Relaxed point defects in YWC2 (Pnma)

Each is one defect in a periodic cell, named by the atoms that it adds and removes. Nearby atoms may have rearranged, and its site needn't be the most stable one. Unless it was free, the lattice is the bulk crystal's, which may come from another functional.

One interstitial He atom (C16HeW8Y8), relaxed in r2SCAN with the lattice free:
33
Lattice="5.748 -0.0001 10.8168 -0.0276 3.4227 -10.8022 0.0552 -0.0002 21.6046" pbc="T T T"
W 0.56 2.458 -6.622
C 1.644 2.541 -0.181
W 3.449 2.549 1.2
Y 0.531 0.827 1.518
C 4.859 2.503 2.685
C 2.006 2.575 2.709
Y 3.405 0.826 3.861
W 0.587 2.618 4.18
C 1.011 0.826 4.905
C 4.517 2.514 5.659
He 2.761 0.827 5.997
Y 2.433 2.615 6.966
C 1 0.827 8.087
C 3.859 0.826 8.128
Y 5.305 2.542 9.349
W 2.399 0.827 9.622
C 1.671 2.535 10.622
C 4.19 0.826 11.029
W 3.476 2.526 12.003
Y 0.562 0.827 12.264
C 2.034 2.5 13.511
C 4.887 2.573 13.487
Y 3.466 0.826 14.757
C 1.401 0.826 16.079
C 4.545 2.562 16.461
W 5.252 0.826 17.446
Y 2.46 2.46 17.768
C 3.873 0.826 18.915
C 0.996 0.826 18.989
Y 5.332 2.534 20.151
W 2.402 0.826 20.449
C 4.196 0.826 21.824
W 5.317 0.826 28.245
